Relaxed point defects in HfSc4N5 (C2/m)

Each is one defect in a periodic cell, named by the atoms that it adds and removes. Nearby atoms may have rearranged, and its site needn't be the most stable one. Unless it was free, the lattice is the bulk crystal's, which may come from another functional.

One N vacancy (Hf8N39Sc32), relaxed in r2SCAN:
79
Lattice="3.8421 -6.3673 -6.7835 -3.8421 -6.3673 6.7835 -2.8691 0 -13.5607" pbc="T T T"
Hf 0.972 -6.367 -20.339
Sc 0.034 -6.367 -14.852
N -1.46 -7.954 -14.236
N -1.46 -4.781 -14.236
N 0.994 -6.367 -12.906
Sc -0.462 -7.963 -12.18
Sc -0.462 -4.772 -12.18
N -1.918 -6.367 -11.551
N -1.922 -9.559 -11.546
N -1.922 -3.176 -11.546
Sc -3.293 -11.078 -10.845
Sc -3.351 -7.945 -10.821
Sc 1.926 -6.367 -10.825
Sc -3.351 -4.789 -10.821
Sc -3.293 -1.656 -10.845
N 0.487 -7.959 -10.172
N 0.487 -4.776 -10.172
Sc -0.943 -9.546 -9.511
Sc -0.953 -6.367 -9.519
Sc -0.943 -3.188 -9.511
N -2.397 -11.15 -8.793
N -2.388 -7.96 -8.789
N 2.891 -6.367 -8.793
N -2.388 -4.775 -8.789
N -2.397 -1.584 -8.793
Sc -3.847 -9.556 -8.156
Sc 1.435 -7.963 -8.164
Sc 1.435 -4.772 -8.164
Sc -3.847 -3.178 -8.156
Sc -3.846 -6.367 -8.15
N -0.026 -9.552 -7.446
N -5.306 -7.959 -7.441
N -0.021 -6.367 -7.438
N -5.306 -4.775 -7.441
N -0.026 -3.182 -7.446
Hf -1.425 -11.137 -6.774
Hf -1.444 -7.965 -6.787
Hf -1.444 -4.769 -6.787
Hf -1.425 -1.598 -6.774
N -2.843 -9.549 -6.115
N 2.433 -7.954 -6.108
N -2.845 -6.367 -6.117
N 2.433 -4.781 -6.108
N -2.843 -3.185 -6.115
Sc 0.939 -6.367 -5.492
Sc 0.978 -9.546 -5.404
Sc -4.289 -7.957 -5.409
Sc -4.289 -4.777 -5.409
Sc 0.978 -3.189 -5.404
N -0.481 -11.142 -4.771
N -0.473 -7.952 -4.767
N -5.771 -6.367 -4.76
N -0.473 -4.783 -4.767
N -0.481 -1.593 -4.771
Sc -1.926 -9.556 -4.049
Sc -1.91 -6.367 -4.041
Sc -1.926 -3.179 -4.049
N 1.921 -9.534 -3.392
N -3.356 -7.958 -3.389
N -3.356 -4.776 -3.389
N 1.921 -3.2 -3.392
Sc 0.482 -11.156 -2.74
Sc 0.424 -8.023 -2.716
Sc -4.801 -6.367 -2.736
Sc 0.424 -4.711 -2.716
Sc 0.482 -1.578 -2.74
N -0.948 -9.543 -2.014
N -0.94 -6.367 -2.017
N -0.948 -3.191 -2.014
Sc -2.423 -7.957 -1.369
Sc -2.423 -4.777 -1.369
N -3.867 -6.367 -0.66
Hf 0 -9.551 0
Hf 0.001 -6.367 -0.005
Hf 0 -3.184 0
N -1.406 -7.959 0.664
N -1.406 -4.775 0.664
Sc -2.865 -6.367 1.372
N -1.921 -6.367 3.392
